Relaxed crystal structures

CaAu8Al4 (I4/mmm), relaxed in r2SCAN:
{"group": "I4/mmm", "cell": {"a": 9.081, "c": 5.579}, "sites": [["Ca", "2a", 0, 0, 0], ["Au", "8i", 0.3239, 0, 0], ["Au", "8j", 0.2777, 0.5, 0], ["Al", "8f", 0.25, 0.25, 0.25]]}

CaAu3Al7 (R-3c), relaxed in r2SCAN:
{"group": "R-3c", "cell": {"a": 8.05, "c": 21.237}, "sites": [["Ca", "6b", 0, 0, 0], ["Au", "18e", 0.3253, 0, 0.25], ["Al", "36f", 0.5383, 0.6766, 0.029], ["Al", "6a", 0, 0, 0.25]]}
